Relaxed structures from a DFT study of one Ne atom in organosilicate glass (SiCOH) with two methyl groups to three Si (modelled as Si27C18O45H54)

They can include metastable forms, forms that only their symmetry keeps from distorting, and reference structures, such as a clean host or a free molecule. Many lattices were held, and may come from another functional. Learned potentials proposed many of the starting structures, and made any amorphous part.

A cell of the film with one added Ne (18 C, 54 H, 1 Ne, 45 O and 27 Si atoms), relaxed in r2SCAN+rVV10:
145
Lattice="12.0142 -0.9735 0.2358 -0.9962 12.2226 0.3549 0.2379 0.334 12.0871" pbc="T T T"
O 0.538 6.089 0.317
H 3.571 1.644 0.581
Si 2.032 5.523 0.577
H 7.749 2.394 0.736
O 4.131 8.788 0.95
Ne 5.182 4.509 1.428
Si 11.218 5.425 1.431
H 9.995 9.728 1.413
H 9.238 11.314 1.62
O 7.975 6.019 1.845
H -0.442 8.743 1.929
C 9.762 10.511 2.143
O 10.786 4.079 2.236
O 2.28 5.386 2.163
H 11.398 1.035 2.422
O 5.786 7.358 2.416
C -0.549 7.764 2.405
Si 4.644 8.501 2.443
H 10.704 10.924 2.517
H 9.676 1.359 2.609
Si 7.285 7.018 2.897
H 1.573 9.795 2.945
H 0.335 7.585 3.027
O 8.131 8.38 3.041
C 10.645 1.422 3.115
O 5.219 9.879 3.065
H 10.605 6.836 3.318
H 3.386 2.783 3.365
H 7.353 3.695 3.394
O 3.432 7.981 3.376
H 0.689 11.246 3.445
Si 8.752 9.806 3.509
Si 11.023 3.165 3.565
H 7.631 1.971 3.717
Si 2.066 4.85 3.682
C 1.489 10.555 3.725
H 2.429 11.117 3.74
O 0.552 4.293 3.824
H 5.763 0.328 3.904
H 10.612 0.77 3.993
H 4.343 4.133 3.998
O 7.516 10.781 3.957
H 1.088 2.021 4.101
C 3.375 3.621 4.068
C 7.381 2.932 4.179
O 7.243 6.224 4.296
Si 5.984 10.428 4.397
H 0.619 0.368 4.53
H 6.376 2.844 4.604
C 6.08 -0.341 4.71
O 2.222 6.108 4.712
H 2.268 0.922 4.847
C 1.22 1.231 4.838
O 10.065 3.677 4.771
O 9.677 9.552 4.822
Si 3.084 7.455 4.87
H 3.273 3.23 5.084
H 6.689 0.235 5.412
O -0.304 9.058 5.397
Si 1.16 9.767 5.36
Si 8.623 3.375 5.469
O 6.054 9.226 5.503
O 2.249 8.592 5.646
H 4.186 11.543 5.598
O 9.321 7.063 5.699
O 4.435 7.173 5.726
Si 7.928 6.253 5.764
Si 10.155 8.433 5.886
O 8.18 4.744 6.252
Si 0.638 1.72 6.511
Si 5.62 8.004 6.465
H 7.799 11.264 6.55
O 8.731 2.192 6.566
O 1.264 10.85 6.557
O 11.051 0.986 6.691
H 4.975 4.858 6.736
O 6.878 7.013 6.733
O 1.364 3.076 7.062
H 5.728 3.325 7.195
H 1.239 6.204 7.293
Si 9.57 1.044 7.36
O 9.958 9.032 7.367
H 4.001 3.585 7.484
C 4.982 4.07 7.494
O 0.963 0.506 7.552
C 7.748 11.633 7.578
H 2.894 5.768 7.723
O 5.162 8.529 7.923
H 6.699 11.662 7.89
H 3.993 0.276 8.036
Si 0.869 11.383 8.049
C 1.857 5.731 8.063
H 8.274 10.903 8.2
H 11.149 6.35 8.268
Si 1.248 4.026 8.388
O -0.033 10.261 8.813
O 9.686 1.448 8.932
Si 10.496 8.636 8.865
C 2.428 11.744 8.947
H 1.774 6.332 8.977
H 9.546 6.38 9.002
O 11.706 3.153 9.066
C 10.553 6.811 9.064
H 3.057 10.854 9.053
Si 5.441 4.69 9.174
O 5.327 6.305 9.318
Si 5.538 7.896 9.381
O 6.956 4.188 9.47
O 2.083 3.283 9.581
O 7.068 8.263 9.742
Si 10.462 2.517 9.886
O 9.475 9.351 9.908
H 2.22 12.15 9.939
H 10.984 6.504 10.022
O 9.447 3.734 10.23
O 4.493 4.06 10.339
O 4.553 8.585 10.459
H 1.479 9.106 10.618
H 7.117 11.26 10.566
Si 7.943 4.037 10.746
Si 8.11 9.034 10.729
Si 3.089 3.433 10.846
H 4.074 1.185 11.113
H 11.666 0.822 11.195
C 11.035 1.687 11.427
C 7.396 10.592 11.388
H 7.461 1.729 11.454
O 7.942 5.494 11.468
C 2.02 9.396 11.523
H 2.213 10.472 11.473
C 3.376 1.813 11.675
H 2.441 1.258 11.807
Si 3.588 8.474 11.756
C 7.379 2.722 11.911
O 2.421 4.428 11.947
H 10.182 1.339 12.019
H 11.613 2.383 12.045
O 3.34 6.893 12.045
O 8.501 8.027 11.95
H 6.504 10.399 11.992
H 8.128 11.119 12.006
H 6.335 2.875 12.199
O 10.323 6.142 12.421
Si 8.749 6.503 12.411
H 1.361 9.218 12.379

A cell of the film with one added Ne (18 C, 54 H, 1 Ne, 45 O and 27 Si atoms), relaxed in r2SCAN+rVV10:
145
Lattice="12.0142 -0.9735 0.2358 -0.9962 12.2226 0.3549 0.2379 0.334 12.0871" pbc="T T T"
H 6.13 2.805 0.315
O 0.547 6.1 0.346
H 3.575 1.635 0.566
Si 2.038 5.518 0.577
H 7.808 2.534 0.815
O 4.134 8.771 0.95
H 9.993 9.715 1.404
Si 11.224 5.441 1.452
H 9.236 11.299 1.611
O 7.965 6.021 1.816
H -0.418 8.745 1.98
C 9.762 10.498 2.134
O 10.768 4.091 2.239
O 2.317 5.371 2.157
H 11.401 1.036 2.4
O 5.781 7.342 2.428
C -0.539 7.762 2.444
Si 4.643 8.49 2.445
H 10.703 10.912 2.506
H 9.679 1.362 2.586
Si 7.286 7.005 2.89
H 1.585 9.786 2.945
O 8.13 8.368 3.038
C 10.648 1.422 3.093
H 0.336 7.568 3.074
O 5.223 9.869 3.06
H 10.608 6.833 3.348
H 3.366 2.748 3.373
H 7.371 3.677 3.389
O 3.429 7.978 3.38
H 0.698 11.235 3.447
Si 8.753 9.794 3.502
Si 11.024 3.162 3.555
H 7.642 1.954 3.719
Si 2.079 4.836 3.673
C 1.497 10.545 3.727
H 2.437 11.108 3.744
O 0.558 4.291 3.797
H 5.765 0.317 3.9
H 10.613 0.765 3.968
H 4.349 4.096 3.968
O 7.519 10.771 3.952
H 1.072 2.012 4.102
C 3.377 3.597 4.063
C 7.394 2.917 4.177
O 7.264 6.201 4.283
Si 5.988 10.418 4.392
H 0.606 0.357 4.524
H 6.387 2.834 4.6
C 6.082 -0.351 4.706
O 2.233 6.09 4.708
H 2.254 0.913 4.842
C 1.206 1.22 4.835
O 10.078 3.654 4.78
O 9.681 9.541 4.812
Si 3.087 7.443 4.872
H 3.287 3.222 5.086
H 6.691 0.225 5.407
O -0.3 9.054 5.4
Si 1.165 9.757 5.361
Si 8.631 3.36 5.471
O 6.058 9.215 5.497
O 2.246 8.575 5.649
H 4.19 11.532 5.594
O 9.329 7.054 5.697
O 4.438 7.165 5.728
Si 7.938 6.238 5.756
Si 10.158 8.427 5.881
O 8.192 4.732 6.25
Si 0.627 1.703 6.51
Si 5.627 7.994 6.462
H 7.802 11.249 6.532
O 8.725 2.178 6.571
O 1.274 10.843 6.554
O 11.039 0.959 6.697
H 4.985 4.861 6.746
O 6.885 7 6.721
O 1.346 3.064 7.058
H 5.739 3.328 7.203
H 1.21 6.187 7.285
Si 9.556 1.021 7.361
O 9.956 9.03 7.361
H 4.011 3.586 7.49
C 4.992 4.071 7.503
O 0.964 0.492 7.55
C 7.737 11.61 7.563
H 2.865 5.755 7.72
O 5.179 8.52 7.922
H 6.684 11.629 7.862
H 3.99 0.269 8.026
Si 0.873 11.371 8.047
C 1.827 5.717 8.059
H 8.26 10.877 8.184
H 11.124 6.345 8.27
Si 1.227 4.01 8.386
O -0.029 10.245 8.804
O 9.665 1.419 8.935
Si 10.492 8.637 8.859
C 2.432 11.735 8.942
Ne 6.392 1.229 9.033
H 1.74 6.322 8.97
H 9.52 6.391 9.005
H 3.067 10.849 9.044
O 11.686 3.122 9.071
C 10.531 6.812 9.066
Si 5.441 4.688 9.187
O 5.345 6.305 9.332
Si 5.55 7.897 9.386
O 6.948 4.175 9.503
O 2.073 3.272 9.574
O 7.076 8.277 9.753
Si 10.444 2.483 9.893
O 9.48 9.372 9.897
H 2.231 12.143 9.935
H 10.962 6.504 10.024
O 9.433 3.697 10.251
O 4.476 4.067 10.341
O 4.556 8.587 10.456
H 7.107 11.284 10.544
H 1.482 9.102 10.618
Si 8.117 9.065 10.727
Si 3.075 3.429 10.84
Si 7.949 4.072 10.771
H 4.071 1.192 11.091
H 11.638 0.771 11.19
C 11.019 1.643 11.427
O 7.998 5.571 11.4
C 7.398 10.627 11.37
C 2.024 9.39 11.523
H 2.219 10.465 11.475
H 7.318 1.847 11.646
C 3.373 1.809 11.663
H 2.443 1.247 11.796
Si 3.591 8.465 11.752
O 2.398 4.424 11.938
H 10.165 1.305 12.023
H 11.609 2.331 12.042
C 7.366 2.868 12.042
O 3.343 6.882 12.03
O 8.521 8.082 11.966
H 6.513 10.431 11.985
H 8.131 11.166 11.977
O 10.346 6.193 12.437
Si 8.772 6.549 12.399
H 1.365 9.211 12.379

A cell of the film with one added Ne (18 C, 54 H, 1 Ne, 45 O and 27 Si atoms), relaxed in r2SCAN+rVV10:
145
Lattice="12.0142 -0.9735 0.2358 -0.9962 12.2226 0.3549 0.2379 0.334 12.0871" pbc="T T T"
H 6.135 2.777 0.313
H 1.145 8.89 0.316
O 0.551 6.132 0.352
H 3.505 1.643 0.572
Si 2.037 5.534 0.574
H 7.816 2.51 0.809
Ne 5.498 -0.281 0.891
O 4.153 8.772 0.952
H 9.99 9.712 1.4
Si 11.22 5.45 1.451
H 9.236 11.298 1.61
O 7.971 6.018 1.818
H -0.438 8.753 1.987
C 9.762 10.496 2.131
O 10.778 4.09 2.229
O 2.322 5.374 2.152
H 11.405 1.036 2.39
O 5.782 7.326 2.432
C -0.559 7.768 2.448
Si 4.65 8.479 2.449
H 10.704 10.908 2.5
H 9.683 1.362 2.58
Si 7.291 7 2.892
H 1.593 9.784 2.945
O 8.127 8.368 3.038
C 10.653 1.422 3.085
H 0.316 7.574 3.079
O 5.233 9.848 3.077
H 3.368 2.742 3.358
H 7.377 3.675 3.383
H 10.588 6.837 3.352
O 3.426 7.97 3.372
H 0.706 11.234 3.446
Si 11.032 3.161 3.546
Si 8.755 9.793 3.501
H 7.647 1.953 3.717
Si 2.086 4.832 3.667
C 1.505 10.544 3.727
H 2.445 11.108 3.745
O 0.566 4.288 3.79
H 5.768 0.305 3.892
H 10.62 0.765 3.96
C 3.383 3.59 4.05
H 4.356 4.087 3.952
O 7.525 10.773 3.955
H 1.074 2.006 4.095
C 7.401 2.918 4.173
O 7.274 6.198 4.287
Si 5.997 10.412 4.402
H 0.61 0.352 4.522
H 6.395 2.836 4.597
C 6.085 -0.356 4.704
O 2.244 6.081 4.707
H 2.259 0.91 4.835
C 1.21 1.216 4.831
O 10.087 3.657 4.77
O 9.686 9.539 4.809
Si 3.091 7.438 4.867
H 3.296 3.214 5.072
H 6.691 0.228 5.402
O -0.296 9.059 5.405
Si 1.173 9.756 5.362
Si 8.641 3.359 5.464
O 6.078 9.216 5.513
O 2.248 8.568 5.646
H 4.192 11.53 5.592
O 9.333 7.056 5.705
O 4.447 7.169 5.719
Si 7.946 6.236 5.76
Si 10.162 8.431 5.884
O 8.204 4.728 6.249
Si 0.635 1.702 6.506
Si 5.635 7.99 6.465
H 7.776 11.25 6.542
O 8.741 2.175 6.558
O 1.288 10.839 6.557
O 11.044 0.939 6.699
O 6.887 6.99 6.726
H 4.981 4.876 6.754
O 1.34 3.074 7.043
H 5.727 3.337 7.206
H 1.2 6.202 7.261
Si 9.561 1.017 7.359
O 9.959 9.04 7.361
H 4 3.601 7.49
C 4.982 4.083 7.507
O 0.991 0.5 7.55
C 7.724 11.616 7.572
H 2.854 5.77 7.696
O 5.177 8.509 7.924
H 6.674 11.652 7.88
C 1.816 5.733 8.035
Si 0.888 11.371 8.048
H 4.016 0.251 8.051
H 8.242 10.878 8.192
H 11.129 6.354 8.269
Si 1.217 4.027 8.367
O -0.026 10.253 8.804
O 9.668 1.423 8.931
H 1.73 6.34 8.946
Si 10.496 8.645 8.86
H 9.526 6.397 9.003
C 2.444 11.72 8.955
O 11.675 3.14 9.05
C 10.536 6.82 9.064
H 3.067 10.825 9.06
Si 5.433 4.687 9.194
O 5.349 6.304 9.349
Si 5.552 7.896 9.39
O 6.935 4.16 9.509
O 2.06 3.294 9.559
O 7.078 8.28 9.751
Si 10.444 2.494 9.883
O 9.482 9.376 9.9
H 2.233 12.121 9.948
H 10.966 6.512 10.022
O 9.428 3.703 10.245
O 4.462 4.066 10.345
O 4.559 8.595 10.456
H 1.486 9.13 10.64
H 7.105 11.286 10.554
Si 8.119 9.066 10.728
Si 3.051 3.443 10.834
Si 7.944 4.068 10.772
H 4.018 1.194 11.102
H 11.653 0.788 11.175
C 11.03 1.657 11.415
O 7.989 5.567 11.402
C 7.398 10.625 11.376
C 2.035 9.408 11.544
H 2.236 10.483 11.505
H 7.332 1.839 11.624
C 3.319 1.821 11.661
H 2.378 1.271 11.779
Si 3.6 8.475 11.756
O 2.376 4.444 11.926
H 10.179 1.315 12.012
H 11.618 2.348 12.03
C 7.373 2.853 12.037
O 3.348 6.891 12.029
O 8.519 8.078 11.964
H 6.514 10.424 11.991
H 8.13 11.163 11.985
O 10.343 6.189 12.43
Si 8.77 6.546 12.396

A cell of the film with one added Ne (18 C, 54 H, 1 Ne, 45 O and 27 Si atoms), relaxed in r2SCAN+rVV10:
145
Lattice="12.0142 -0.9735 0.2358 -0.9962 12.2226 0.3549 0.2379 0.334 12.0871" pbc="T T T"
H 6.137 2.798 0.316
O 0.542 6.103 0.342
H 3.664 1.675 0.564
Si 2.034 5.521 0.577
H 7.818 2.517 0.8
O 4.133 8.767 0.947
Si 11.217 5.438 1.445
H 9.97 9.704 1.393
H 9.236 11.299 1.604
O 7.963 6.018 1.814
H -0.434 8.751 1.95
C 9.754 10.491 2.124
O 10.772 4.09 2.242
O 2.312 5.382 2.159
H 11.405 1.032 2.41
O 5.778 7.337 2.423
C -0.555 7.772 2.424
Si 4.641 8.486 2.442
H 10.704 10.892 2.489
H 9.683 1.359 2.594
Si 7.283 7.002 2.887
H 1.577 9.781 2.931
O 8.122 8.367 3.039
C 10.651 1.421 3.101
H 0.319 7.585 3.057
O 5.221 9.866 3.055
H 10.591 6.85 3.326
H 3.363 2.747 3.357
H 7.378 3.663 3.399
O 3.428 7.975 3.377
H 0.697 11.234 3.436
Si 8.747 9.796 3.496
Si 11.028 3.162 3.559
H 7.654 1.943 3.738
Si 2.082 4.837 3.672
C 1.496 10.541 3.712
H 2.437 11.103 3.724
O 0.563 4.29 3.8
H 5.761 0.319 3.89
O 7.515 10.775 3.944
H 10.616 0.768 3.979
H 4.353 4.09 3.953
H 1.072 2.017 4.117
C 3.38 3.594 4.05
C 7.403 2.907 4.191
O 7.259 6.195 4.28
Si 5.984 10.42 4.386
H 0.61 0.358 4.526
H 6.397 2.824 4.614
C 6.075 -0.351 4.696
O 2.241 6.085 4.713
H 2.258 0.914 4.845
C 1.209 1.218 4.844
O 10.085 3.658 4.784
O 9.678 9.546 4.805
Si 3.089 7.442 4.87
H 3.293 3.216 5.072
H 6.679 0.225 5.402
O -0.302 9.064 5.396
Si 1.168 9.759 5.35
Si 8.64 3.362 5.48
O 6.059 9.222 5.495
O 2.243 8.573 5.644
H 4.179 11.532 5.579
Si 7.939 6.241 5.749
O 9.33 7.054 5.677
O 4.44 7.17 5.727
Si 10.154 8.43 5.871
O 8.195 4.737 6.251
Si 0.631 1.691 6.522
Si 5.631 8 6.459
O 1.289 10.849 6.539
H 7.771 11.266 6.544
O 8.744 2.19 6.589
O 11.043 0.947 6.711
H 4.971 4.869 6.739
O 6.89 7.007 6.715
O 1.35 3.05 7.076
H 5.732 3.339 7.195
H 1.222 6.171 7.305
Si 9.563 1.022 7.376
O 9.942 9.024 7.353
H 4.003 3.588 7.48
C 4.981 4.078 7.495
O 0.967 0.475 7.556
C 7.722 11.623 7.577
H 2.876 5.74 7.739
O 5.184 8.526 7.919
H 6.673 11.658 7.889
H 4 0.247 8.041
Si 0.881 11.354 8.037
C 1.838 5.702 8.079
H 11.108 6.324 8.246
H 8.242 10.879 8.189
Si 1.23 3.996 8.403
Si 10.493 8.619 8.843
O -0.02 10.211 8.771
C 2.434 11.712 8.948
O 9.677 1.413 8.953
H 1.751 6.306 8.99
H 9.508 6.378 8.987
C 10.521 6.794 9.044
O 11.687 3.125 9.08
H 3.063 10.822 9.052
Si 5.43 4.692 9.179
O 5.357 6.309 9.323
Si 5.557 7.901 9.382
O 6.929 4.159 9.499
O 2.059 3.247 9.596
O 7.082 8.284 9.75
Si 10.439 2.497 9.901
O 9.497 9.357 9.895
H 2.223 12.116 9.94
H 10.954 6.481 10
O 9.42 3.714 10.228
O 4.456 4.087 10.333
O 4.56 8.584 10.454
H 7.123 11.284 10.543
H 1.485 9.113 10.613
Si 8.131 9.062 10.723
Si 7.937 4.072 10.762
Si 3.072 3.43 10.852
H 4.063 1.184 11.099
Ne -0.217 11.842 11.203
H 11.648 0.842 11.258
O 7.978 5.569 11.396
C 7.426 10.63 11.367
C 10.998 1.699 11.462
C 2.028 9.392 11.521
H 2.231 10.465 11.48
H 7.314 1.843 11.628
C 3.405 1.825 11.692
Si 3.592 8.462 11.748
H 2.479 1.279 11.896
O 2.389 4.422 11.948
H 10.14 1.348 12.045
C 7.369 2.86 12.032
O 3.34 6.879 12.025
O 8.524 8.075 11.962
H 6.551 10.441 11.998
H 8.171 11.17 11.958
H 11.554 2.416 12.076
O 10.335 6.169 12.425
Si 8.765 6.54 12.393
H 1.368 9.212 12.375

A cell of the film with one added Ne (18 C, 54 H, 1 Ne, 45 O and 27 Si atoms), relaxed in r2SCAN+rVV10:
145
Lattice="12.0142 -0.9735 0.2358 -0.9962 12.2226 0.3549 0.2379 0.334 12.0871" pbc="T T T"
H 6.129 2.854 0.302
O 0.541 6.089 0.332
H 1.152 8.798 0.397
H 3.628 1.63 0.488
Si 2.038 5.512 0.536
H 7.805 2.543 0.786
O 4.189 8.716 0.9
Si 11.218 5.444 1.431
H 10.046 9.693 1.374
H 9.257 11.265 1.554
O 7.975 6.011 1.78
H -0.422 8.739 1.995
O 2.352 5.384 2.112
C 9.79 10.479 2.092
O 10.734 4.094 2.204
H 11.385 1.032 2.374
O 5.794 7.304 2.438
C -0.536 7.747 2.442
Si 4.671 8.465 2.409
H 10.719 10.915 2.471
H 9.665 1.362 2.571
Si 7.31 6.983 2.872
O 8.148 8.351 3.01
H 1.596 9.79 2.951
O 5.266 9.849 2.994
C 10.638 1.424 3.07
H 0.346 7.545 3.061
O 3.44 7.995 3.343
H 3.339 2.728 3.366
H 7.363 3.636 3.425
H 10.618 6.805 3.356
H 0.67 11.217 3.445
Si 11.019 3.167 3.517
Si 8.78 9.779 3.46
Si 2.087 4.844 3.622
O 0.562 4.307 3.725
C 1.491 10.554 3.727
H 2.414 11.144 3.733
H 5.787 0.294 3.839
H 7.662 1.921 3.772
H 10.607 0.773 3.95
H 4.345 4.069 3.944
O 7.551 10.762 3.907
C 3.361 3.592 4.035
H 1.03 2.001 4.098
C 7.409 2.887 4.222
O 7.314 6.173 4.262
Si 6.018 10.399 4.333
H 0.557 0.348 4.516
H 6.411 2.797 4.662
O 2.243 6.096 4.66
H 2.222 0.881 4.786
C 1.179 1.198 4.819
O 10.098 3.658 4.762
Si 3.1 7.445 4.832
O 9.715 9.536 4.767
C 5.094 11.836 4.995
H 3.245 3.247 5.065
H 6.667 0.182 5.374
O -0.283 9.073 5.429
O 6.086 9.2 5.443
Si 1.188 9.764 5.366
Si 8.666 3.359 5.486
H 4.187 11.473 5.493
O 2.263 8.57 5.623
Si 7.967 6.235 5.742
O 9.35 7.062 5.685
O 4.454 7.162 5.683
Si 10.168 8.442 5.866
Ne 4.223 1.369 6.212
O 8.229 4.737 6.256
Si 5.643 7.991 6.419
Si 0.65 1.677 6.511
H 7.729 11.284 6.528
O 8.795 2.197 6.6
O 1.333 10.837 6.568
O 11.055 0.877 6.738
H 5 4.928 6.724
O 6.898 6.996 6.69
O 1.337 3.071 7.018
H 5.724 3.378 7.172
H 1.179 6.189 7.233
O 9.926 9.066 7.331
Si 9.571 1 7.385
H 4 3.664 7.451
C 4.989 4.131 7.473
O 1.062 0.502 7.563
C 7.685 11.628 7.566
H 2.837 5.782 7.683
O 5.186 8.53 7.871
H 6.635 11.689 7.872
C 1.796 5.731 8.013
Si 0.909 11.342 8.063
H 4.066 0.13 8.24
H 11.063 6.359 8.228
H 8.179 10.862 8.17
Si 1.217 4.018 8.346
Si 10.458 8.655 8.828
O -0.054 10.234 8.772
H 1.694 6.339 8.921
O 9.681 1.383 8.963
O 11.678 3.116 9.04
H 9.458 6.417 8.957
C 10.472 6.828 9.023
H 3.01 10.668 9.142
C 2.431 11.593 9.054
Si 5.439 4.721 9.164
O 5.353 6.336 9.321
Si 5.529 7.931 9.352
O 2.075 3.288 9.529
O 6.94 4.188 9.477
O 7.039 8.333 9.752
Si 10.451 2.483 9.889
O 9.457 9.396 9.874
H 10.898 6.512 9.981
H 2.171 11.938 10.056
O 9.427 3.694 10.221
O 4.467 4.097 10.31
O 4.49 8.615 10.386
H 7.12 11.328 10.563
Si 7.947 4.085 10.74
Si 8.102 9.096 10.72
H 1.425 9.165 10.716
Si 3.072 3.438 10.799
H 4.049 1.188 10.999
H 11.675 0.82 11.222
C 11.044 1.689 11.441
O 8.016 5.589 11.356
C 7.403 10.658 11.382
C 3.384 1.811 11.603
H 7.28 1.877 11.62
C 2.005 9.388 11.616
H 2.191 10.465 11.65
Si 3.583 8.458 11.721
H 2.452 1.262 11.772
O 2.384 4.411 11.909
O 8.512 8.097 11.944
H 10.197 1.354 12.048
H 11.627 2.4 12.037
C 7.354 2.895 12.02
O 3.331 6.868 11.957
H 6.515 10.464 11.993
H 8.139 11.184 11.996
O 10.358 6.225 12.408
Si 8.779 6.564 12.365

A cell of the film with one added Ne (18 C, 54 H, 1 Ne, 45 O and 27 Si atoms), relaxed in r2SCAN+rVV10:
145
Lattice="12.0142 -0.9735 0.2358 -0.9962 12.2226 0.3549 0.2379 0.334 12.0871" pbc="T T T"
H 6.126 2.753 0.313
H 1.137 8.915 0.349
O 0.545 6.152 0.376
H 3.467 1.675 0.625
Si 2.029 5.549 0.598
H 7.805 2.484 0.812
Ne 5.472 -0.317 0.898
O 4.149 8.798 0.977
H 9.98 9.724 1.428
Si 11.214 5.462 1.477
H 9.235 11.314 1.646
O 7.96 6.025 1.847
H -0.447 8.762 2.026
O 10.777 4.097 2.249
O 2.308 5.367 2.175
C 9.755 10.505 2.163
H 11.4 1.045 2.414
O 5.77 7.335 2.452
C -0.569 7.775 2.482
Si 4.638 8.488 2.474
H 10.7 10.91 2.536
H 9.677 1.369 2.595
Si 7.278 7.011 2.917
H 1.577 9.792 2.969
C 10.645 1.43 3.105
H 0.302 7.578 3.116
O 8.115 8.378 3.063
O 5.218 9.85 3.117
H 3.359 2.744 3.391
H 7.367 3.702 3.403
H 10.574 6.839 3.381
O 3.409 7.972 3.386
Si 8.743 9.802 3.529
H 0.687 11.241 3.468
Si 11.023 3.169 3.568
H 7.641 1.977 3.719
Si 2.075 4.835 3.692
C 1.488 10.553 3.75
O 0.554 4.292 3.82
H 2.427 11.117 3.765
H 5.74 0.293 3.9
H 10.608 0.773 3.98
H 4.345 4.094 3.979
O 7.512 10.783 3.978
H 1.067 2.008 4.111
C 3.373 3.595 4.079
C 7.39 2.936 4.185
O 7.258 6.212 4.314
Si 5.988 10.419 4.435
H 0.601 0.357 4.546
H 6.384 2.846 4.606
C 6.068 -0.349 4.724
O 2.234 6.087 4.729
O 10.074 3.67 4.787
O 9.668 9.549 4.842
H 2.251 0.913 4.856
C 1.202 1.221 4.85
Si 3.077 7.447 4.884
H 3.286 3.224 5.103
H 6.671 0.253 5.41
O -0.312 9.068 5.43
Si 1.157 9.765 5.385
Si 8.629 3.37 5.48
O 6.078 9.227 5.55
H 4.18 11.535 5.622
O 9.316 7.067 5.736
O 4.435 7.185 5.735
O 2.233 8.575 5.663
Si 7.929 6.244 5.787
Si 10.147 8.44 5.914
O 8.19 4.736 6.271
Si 0.627 1.712 6.524
Si 5.622 7.997 6.492
O 8.728 2.181 6.571
O 1.275 10.845 6.582
H 7.779 11.252 6.562
O 11.037 0.958 6.713
H 4.925 4.902 6.79
O 6.868 6.99 6.755
O 1.337 3.081 7.063
H 5.737 3.389 7.209
H 1.197 6.207 7.291
Si 9.554 1.029 7.373
O 9.949 9.047 7.392
H 4.007 3.583 7.529
C 4.971 4.102 7.533
O 0.974 0.509 7.569
C 7.722 11.624 7.59
H 2.852 5.779 7.727
H 6.671 11.659 7.894
O 5.159 8.514 7.95
H 4.006 0.264 8.057
C 1.813 5.738 8.064
Si 0.875 11.384 8.072
H 8.24 10.892 8.216
H 11.132 6.364 8.304
Si 1.219 4.029 8.39
O -0.035 10.266 8.834
O 9.659 1.437 8.944
Si 10.489 8.654 8.89
H 1.724 6.341 8.977
H 9.527 6.402 9.033
C 2.433 11.741 8.973
O 11.678 3.14 9.079
C 10.535 6.829 9.097
H 3.055 10.847 9.088
Si 5.428 4.7 9.221
O 5.336 6.315 9.385
Si 5.538 7.908 9.419
O 6.934 4.178 9.526
O 2.067 3.292 9.576
O 7.065 8.294 9.775
Si 10.438 2.5 9.902
O 9.473 9.381 9.931
H 2.226 12.157 9.961
H 10.964 6.525 10.057
O 9.426 3.713 10.263
O 4.466 4.068 10.374
O 4.546 8.611 10.483
H 7.138 11.309 10.576
H 1.472 9.135 10.674
Si 7.941 4.072 10.791
Si 8.107 9.073 10.755
Si 3.049 3.453 10.858
H 11.641 0.789 11.193
H 4.026 1.21 11.172
C 11.015 1.656 11.434
O 7.983 5.564 11.437
C 7.394 10.637 11.402
H 2.223 10.499 11.52
H 7.332 1.831 11.609
C 2.024 9.424 11.573
C 3.307 1.839 11.706
H 2.368 1.284 11.806
Si 3.591 8.495 11.787
O 2.367 4.468 11.932
H 10.162 1.308 12.027
C 7.367 2.839 12.037
O 8.501 8.082 11.99
H 6.49 10.449 11.991
H 8.12 11.155 12.036
H 11.6 2.345 12.055
O 3.345 6.913 12.072
Si 8.759 6.551 12.426
O 10.335 6.203 12.46
